Relaxed surfaces of PbCa2F6 (P-3m1)

Miller indices refer to the conventional cell with roughly a = 3.9 Å, c = 9.8 Å. A slab's termination, or an adsorbate's site, needn't be the most stable one. Unless it was free, the lattice is the bulk crystal's, which may come from another functional.

A (01-11) slab (8 Ca, 24 F and 4 Pb atoms), relaxed in r2SCAN+rVV10:
36
Lattice="3.9436 0 0 -1.9718 10.2834 0 0 0 26.4059" pbc="T T F"
F 0 8.82 7.581
F 0 2.531 7.663
F 1.972 5.67 7.729
Pb 1.972 10.177 8.19
Ca 1.972 3.494 8.464
Ca 0 6.734 8.525
F 1.972 1.177 9.069
F 0 4.596 9.326
F 1.972 7.866 9.276
F 1.972 10.115 10.62
F 1.972 3.526 10.793
F 0 6.832 10.858
Pb 1.972 1.125 11.529
Ca 0 4.629 11.626
Ca 1.972 7.919 11.613
F 0 2.404 12.348
F 1.972 5.716 12.414
F 0 9.006 12.412
F 0 4.681 13.994
F 1.972 7.971 13.992
F 1.972 0.999 14.058
Ca 1.972 5.767 14.793
Ca 0 9.058 14.78
Pb 0 2.278 14.876
F 0 6.854 15.548
F 1.972 10.161 15.613
F 1.972 3.571 15.785
F 1.972 5.82 17.13
F 0 9.09 17.08
F 0 2.226 17.337
Ca 0 6.952 17.881
Ca 1.972 10.192 17.942
Pb 1.972 3.509 18.215
F 1.972 0.872 18.743
F 1.972 8.016 18.677
F 0 4.866 18.825

A (0001) slab (4 Ca, 12 F and 2 Pb atoms), relaxed in r2SCAN+rVV10 with the first 9 atoms held:
18
Lattice="3.9436 0 0 -1.9718 3.4153 0 0 0 32.8189" pbc="T T F"
F 0 0 12.026
F 1.972 1.138 13.627
Pb 0 0 14.618
F 0 2.277 15.609
F 0 0 17.21
Ca 0 2.277 17.948
F 1.972 1.138 18.683
F 0 2.277 20.252
Ca 1.972 1.138 20.988
F 0 0 7.512
Ca 0 2.277 8.251
F 1.972 1.138 8.996
F 0 2.277 10.54
Ca 1.972 1.138 11.286
F 0 0 21.75
F 1.972 1.138 23.281
Pb 0 0 24.292
F 0 2.277 25.198

A (10-10) slab (12 Ca, 36 F and 6 Pb atoms), relaxed in r2SCAN+rVV10:
54
Lattice="7.8873 0 0 0 9.6997 0 0 0 25.2659" pbc="T T F"
Pb 0.014 0.507 7.353
F 0.002 2.782 7.472
F 3.941 3.122 7.615
F 1.735 1.096 8.589
F 6.154 1.086 8.566
Ca 2.052 3.411 8.743
Ca 5.834 3.412 8.733
F 1.982 5.694 8.784
F 5.902 5.693 8.791
F 0.004 8.621 9.18
F 0.001 4.06 9.841
F 3.934 8.652 9.765
Ca 0.001 6.348 9.87
Ca 3.938 6.387 9.921
F 3.939 4.13 9.988
Pb 1.995 9.665 10.823
Pb 5.888 9.694 10.786
F 1.993 2.547 10.94
F 5.886 2.536 10.903
F 1.903 7.156 11.003
F 5.984 7.179 10.993
F 3.953 0.88 12.006
Ca 0.007 3.268 12.036
F 7.866 0.911 12.063
Ca 3.932 3.284 12.09
F 7.881 5.609 12.094
F 3.949 5.693 12.13
F 5.911 4.007 13.136
F 1.978 4.091 13.172
Ca 1.964 6.431 13.23
Ca 5.928 6.416 13.176
F 1.994 8.789 13.203
F 5.906 8.819 13.26
F 0.069 2.543 14.262
F 3.875 2.52 14.272
F 7.866 7.153 14.326
Pb 7.864 0.035 14.443
F 3.973 7.164 14.363
Pb 3.971 0.005 14.48
Ca 5.921 3.313 15.345
F 5.921 5.57 15.278
Ca 1.97 3.352 15.396
F 1.971 5.64 15.425
F 5.925 1.047 15.501
F 1.968 1.079 16.086
F 3.957 4.007 16.475
F 7.877 4.005 16.482
Ca 4.026 6.288 16.533
Ca 7.807 6.289 16.523
F 0.236 8.604 16.676
F 3.705 8.613 16.7
F 5.918 6.578 17.651
F 1.969 6.918 17.794
Pb 1.958 9.192 17.913

A (01-12) slab (8 Ca, 24 F and 4 Pb atoms), relaxed in r2SCAN+rVV10 with the first 14 atoms held:
36
Lattice="3.9436 0 0 0 11.8634 0 0 0 26.0705" pbc="T T F"
F 1.972 1.466 11.022
F 0 7.229 11.141
Ca 1.972 8.485 11.649
F 1.972 4.086 11.962
F 0 9.744 12.155
Ca 0 5.345 12.468
F 1.972 6.601 12.976
F 0 0.5 13.095
Pb 1.972 1.966 13.455
F 0 3.432 13.815
F 1.972 9.195 13.934
Ca 0 10.452 14.441
F 0 6.052 14.755
F 1.972 11.711 14.947
F 0 8.103 7.441
Pb 1.972 9.558 7.81
F 0 10.93 8.251
F 1.972 5.268 8.454
Ca 0 6.45 8.944
F 0 2.202 9.234
F 1.972 7.792 9.357
Ca 1.972 3.391 9.769
F 1.972 10.307 10.095
F 0 4.634 10.266
Pb 0 0.023 10.487
Ca 1.972 7.28 15.307
F 0 8.549 15.736
F 1.972 2.543 15.841
Pb 0 4.012 16.299
F 1.972 5.38 16.597
F 0 11.147 16.636
Ca 1.972 0.578 17.135
F 1.972 8.135 17.549
F 0 1.732 17.645
Ca 0 9.326 17.859
F 1.972 10.586 18.486

A (01-13) slab (10 Ca, 30 F and 5 Pb atoms), relaxed in r2SCAN+rVV10:
45
Lattice="3.9436 0 0 -1.9718 14.109 0 0 0 26.3341" pbc="T T F"
F 1.972 4.699 7.674
Ca 0 6.036 8.09
F 1.972 7.236 8.152
Pb 0 11.37 8.399
F 1.972 10.002 8.458
F 1.972 12.87 8.469
F 0 1.981 8.993
Ca 1.972 3.201 9.358
F 0 4.524 9.67
F 0 7.194 10.043
Ca 1.972 8.486 10.146
F 0 9.857 10.289
Pb 0 0.013 10.511
F 0 12.477 10.474
F 1.972 1.469 10.864
F 1.972 4.288 11.417
Ca 0 5.617 11.774
F 1.972 6.923 11.918
F 1.972 9.629 12.206
Ca 0 10.996 12.366
F 1.972 12.302 12.525
F 0 0.967 12.942
Pb 1.972 2.48 13.167
F 0 3.994 13.392
F 0 6.768 13.809
Ca 1.972 8.074 13.968
F 0 9.441 14.128
F 0 12.146 14.416
Ca 1.972 13.452 14.56
F 1.972 0.673 14.917
F 1.972 3.491 15.47
Pb 0 4.947 15.823
F 1.972 6.593 15.86
F 1.972 9.213 16.045
Ca 0 10.583 16.188
F 1.972 11.875 16.291
F 0 0.436 16.664
Ca 1.972 1.759 16.976
F 0 2.979 17.341
F 0 6.199 17.865
Pb 1.972 7.7 17.935
F 0 9.067 17.876
F 0 11.834 18.182
Ca 1.972 13.033 18.244
F 1.972 0.262 18.66

A (01-16) slab (16 Ca, 48 F and 8 Pb atoms), relaxed in r2SCAN+rVV10 with the first 44 atoms held:
72
Lattice="3.9436 0 0 0 22.6715 0 0 0 30.6206" pbc="T T F"
Ca 0 0.633 11.903
F 0 10.714 11.894
F 1.972 21.961 12.08
Pb 1.972 9.261 12.303
F 1.972 19.232 12.525
F 0 7.808 12.711
Ca 0 17.888 12.702
F 1.972 16.544 12.882
F 0 5.065 13.184
Ca 1.972 3.72 13.364
F 1.972 13.801 13.355
F 0 2.377 13.542
Pb 0 12.348 13.764
F 0 22.319 13.986
F 1.972 10.895 14.173
Ca 1.972 20.975 14.163
F 0 19.631 14.343
F 1.972 8.152 14.645
Ca 0 6.807 14.825
F 0 16.888 14.816
F 1.972 5.464 15.003
Pb 1.972 15.435 15.225
F 1.972 2.734 15.447
Ca 0 1.391 15.625
F 0 13.982 15.634
F 1.972 0.046 15.805
F 0 11.239 16.106
Ca 1.972 9.894 16.286
F 1.972 19.975 16.277
F 0 8.551 16.464
Pb 0 18.522 16.686
F 0 5.821 16.908
Ca 1.972 4.478 17.086
F 1.972 17.069 17.095
F 0 3.133 17.266
F 1.972 14.326 17.568
F 0 0.39 17.738
Ca 0 12.981 17.748
F 1.972 11.637 17.925
Pb 1.972 21.609 18.147
F 1.972 8.908 18.369
Ca 0 7.565 18.547
F 0 20.155 18.556
F 1.972 6.22 18.727
F 1.972 1.048 7.759
Pb 0 22.31 8.02
F 1.972 20.873 8.399
F 0 4.36 9.104
Pb 1.972 2.95 9.362
F 0 1.413 9.695
F 0 21.563 10.242
F 1.972 7.516 10.549
Ca 1.972 20.179 10.523
F 0 18.922 10.651
Pb 0 6.11 10.878
F 1.972 4.616 11.25
F 1.972 1.957 11.628
F 0 17.323 18.98
Ca 1.972 15.966 19.131
F 0 14.637 19.399
F 0 11.905 19.784
Ca 1.972 10.568 19.98
F 0 9.245 20.203
F 1.972 20.165 20.524
Ca 0 18.956 20.606
F 1.972 17.546 20.79
F 1.972 14.846 21.196
Ca 0 13.52 21.417
F 1.972 12.208 21.657
Ca 1.972 16.478 22.711
F 0 17.811 22.669
F 0 15.17 23.069

A (01-15) slab (14 Ca, 42 F and 7 Pb atoms), relaxed in r2SCAN+rVV10 with the first 36 atoms held:
63
Lattice="3.9436 0 0 -1.9718 19.639 0 0 0 29.9342" pbc="T T F"
F 1.972 18.149 11.704
Pb 0 16.669 12.004
F 1.972 15.19 12.303
Ca 0 11.065 12.65
F 1.972 12.42 12.57
F 1.972 9.712 12.727
Ca 0 5.604 13.044
F 1.972 6.957 12.967
F 1.972 4.25 13.124
F 1.972 1.48 13.391
Pb 0 0 13.69
F 0 18.16 13.99
Ca 1.972 14.035 14.337
F 0 15.389 14.257
F 0 12.682 14.414
Ca 1.972 8.574 14.731
F 0 9.927 14.654
F 0 7.219 14.81
F 0 4.449 15.078
Pb 1.972 2.97 15.377
F 0 1.49 15.677
F 1.972 18.359 15.944
Ca 0 17.004 16.024
F 1.972 15.651 16.101
F 1.972 12.897 16.341
Ca 0 11.544 16.418
F 1.972 10.189 16.497
F 1.972 7.419 16.764
Pb 0 5.939 17.064
F 1.972 4.46 17.364
F 1.972 1.69 17.631
Ca 0 0.335 17.71
F 0 18.621 17.787
F 0 15.866 18.027
Ca 1.972 14.513 18.104
F 0 13.159 18.184
F 0 3.814 7.575
F 0 1.15 7.777
Ca 1.972 2.485 7.834
F 1.972 6.662 9.202
Ca 0 5.34 9.346
F 1.972 3.997 9.468
F 1.972 1.275 9.67
F 0 18.283 9.74
Ca 1.972 19.495 9.748
F 0 9.497 10.87
Ca 1.972 8.181 10.996
F 0 6.82 11.096
F 0 4.071 11.276
Ca 1.972 2.73 11.441
F 0 1.363 11.493
F 0 10.482 18.457
Pb 1.972 8.96 18.714
F 0 7.55 18.955
Ca 0 17.526 19.713
F 1.972 18.793 19.681
F 1.972 16.127 19.892
F 1.972 13.569 20.221
Pb 0 12.006 20.426
F 1.972 10.597 20.623
F 0 16.67 21.779
Pb 1.972 15.204 22.043
F 0 13.78 22.181

A (01-14) slab (12 Ca, 36 F and 6 Pb atoms), relaxed in r2SCAN+rVV10 with the first 31 atoms held:
54
Lattice="3.9436 0 0 0 16.7545 0 0 0 28.9905" pbc="T T F"
F 1.972 7.072 11.464
F 1.972 9.855 11.478
Ca 0 11.21 11.535
Pb 0 5.57 11.614
F 1.972 12.564 11.594
F 1.972 15.329 11.633
F 1.972 1.284 11.75
Ca 0 16.683 11.693
F 1.972 4.067 11.763
F 0 9.856 13.442
F 0 12.64 13.455
Ca 1.972 13.995 13.512
F 0 1.359 13.61
Pb 1.972 8.354 13.591
F 0 15.349 13.572
Ca 1.972 2.713 13.67
F 0 4.069 13.727
F 0 6.852 13.74
F 1.972 12.641 15.419
F 1.972 15.424 15.432
Ca 0 0.025 15.489
F 1.972 1.379 15.549
F 1.972 4.144 15.587
Ca 0 5.498 15.647
Pb 0 11.139 15.568
F 1.972 6.854 15.704
F 1.972 9.637 15.717
F 0 1.455 17.409
F 0 15.426 17.396
Ca 1.972 2.81 17.466
F 0 4.164 17.526
F 1.972 1.106 7.73
Pb 0 16.422 7.719
F 1.972 14.936 7.83
F 0 4.091 9.572
F 0 1.095 9.692
Pb 1.972 2.684 9.654
F 0 12.59 9.691
Ca 1.972 13.852 9.789
F 0 15.267 9.755
Ca 1.972 8.227 17.533
F 0 6.881 17.561
F 0 9.59 17.619
F 0 12.464 17.638
Pb 1.972 14.05 17.561
F 1.972 4.141 19.406
Ca 0 5.472 19.393
F 1.972 6.816 19.392
F 1.972 9.547 19.422
Ca 0 10.965 19.47
F 1.972 12.182 19.617
Ca 1.972 8.187 21.148
F 0 6.838 21.291
F 0 9.508 21.326

A (01-17) slab (16 Ca, 48 F and 8 Pb atoms), relaxed in r2SCAN+rVV10 with the first 35 atoms held:
72
Lattice="3.9436 0 0 -1.9718 25.7999 0 0 0 28.5171" pbc="T T F"
Ca 0 18.131 11.763
Ca 0 0.858 11.942
Pb 1.972 9.494 11.853
F 1.972 16.798 12.019
F 0 25.326 12.196
F 0 8.067 12.343
F 1.972 14.087 12.646
F 0 22.627 12.794
F 0 5.355 12.97
Ca 1.972 21.295 13.047
Pb 0 12.659 13.137
Ca 1.972 4.023 13.226
F 0 19.963 13.303
F 0 2.691 13.48
F 1.972 11.231 13.627
F 0 17.251 13.93
F 1.972 25.791 14.078
F 1.972 8.52 14.254
Ca 0 24.46 14.331
Pb 1.972 15.824 14.421
Ca 0 7.187 14.51
F 1.972 23.128 14.587
F 1.972 5.856 14.764
F 0 14.396 14.911
F 1.972 20.416 15.214
F 1.972 3.156 15.362
F 0 11.685 15.538
Ca 0 1.825 15.615
Pb 0 18.988 15.705
Ca 1.972 10.352 15.794
F 1.972 0.492 15.871
F 0 9.021 16.048
F 1.972 17.561 16.195
F 0 23.581 16.498
F 0 6.321 16.646
F 1.972 1.251 7.697
Pb 1.972 25.61 8.075
F 0 24.312 8.536
F 0 4.469 8.907
F 0 21.562 9.194
Pb 1.972 3.093 9.286
Ca 1.972 20.386 9.542
F 0 1.55 9.705
F 0 19.003 9.654
F 1.972 7.675 10.17
F 1.972 24.819 10.343
Pb 0 6.299 10.605
Ca 0 23.46 10.626
F 1.972 22.193 10.935
F 1.972 4.847 11.09
F 0 10.871 11.423
F 1.972 19.505 11.548
F 1.972 2.185 11.612
F 1.972 14.727 16.814
Ca 1.972 4.965 16.901
Pb 1.972 22.27 16.878
Ca 0 13.427 17.016
F 0 3.658 17.153
F 0 20.861 17.231
F 1.972 12.073 17.343
F 1.972 9.37 17.883
Ca 0 8.062 18.164
F 0 17.663 18.155
Ca 1.972 16.488 18.306
F 1.972 6.73 18.457
F 0 15.077 18.588
F 0 12.4 19.129
Ca 1.972 11.096 19.424
F 0 9.787 19.736
F 1.972 15.44 20.447
Ca 0 14.122 20.556
F 1.972 12.819 20.983
